Trigonal Cu2TiF6 from first principles

Cu2TiF6 was built from Ag2TiF6 (P-31m; itself a constructed crystal) by replacing Ag by Cu.

Structure relaxed by r2SCAN in our DFT code. Relaxed separately: the hybrid HSE06 (our DFT code), PBEsol (our DFT code) and LDA+U (Quantum ESPRESSO; U = 5.5 eV on Cu 3d and 3 eV on Ti 3d with ortho-atomic projectors).

Computing times, on virtual CPUs of a shared AMD EPYC server
Method | k-points | One run
r2SCAN (our DFT code) | 5×5×5 | 21 s on 1 CPU
r2SCAN (VASP) | 5×5×5 | not given
PBEsol (our DFT code) | 5×5×5 | 13 s on 1 CPU
LDA+U (Quantum ESPRESSO) | 5×5×5 | not given
MS2 (VASP) | 5×5×5 | not given
TASK (VASP) | 5×5×5 | not given
HSE06 (our DFT code) | 5×5×5 | 43 s on 2 CPUs
r2SCANh (VASP) | 3×3×3 | not given
One run is the wall time to compute the 9-atom cell from scratch, at fixed geometry with those k-points, plus any analysis of its bands, orbitals and charges, which differs between methods.

A machine-learned potential finds that this structure, once disturbed, distorts and gains at least 37 meV per atom.

The crystal is trigonal (P-31m). Its primitive cell in POSCAR format:
Cu2TiF6
1.0
5.0808 0 0
-2.5404 4.4001 0
0 0 4.7249
F Ti Cu
6 1 2
Direct
0.3045 0 0.2652
0.6955 0 0.7348
0 0.3045 0.2652
0 0.6955 0.7348
0.6955 0.6955 0.2652
0.3045 0.3045 0.7348
0 0 0.5
0.3333 0.6667 0
0.6667 0.3333 0

Ti has 6 F at 1.90 Å; Cu has 6 F at 2.17 Å.

Property | Method and value
Band gap (eV) | r2SCAN gives 0.87, HSE06 gives 2.57, PBEsol gives 0.83, LDA+U gives 1.92
Formation energy (eV/atom) | r2SCAN gives −2.537, HSE06 gives −2.500, PBEsol gives −2.262
Volume per atom (Å³) | r2SCAN gives 11.74, HSE06 gives 12.41, PBEsol gives 11.66, LDA+U gives 11.33
Highest TO phonon at Γ (cm⁻¹) | r2SCAN gives 509, HSE06 gives 578, PBEsol gives 500

In r2SCAN the gap is indirect; the valence edge is mainly Cu d; the conduction edge is mainly Ti d.

At 0 K, r2SCAN finds no imaginary vibration at the zone centre, though PBEsol finds it unstable against strain.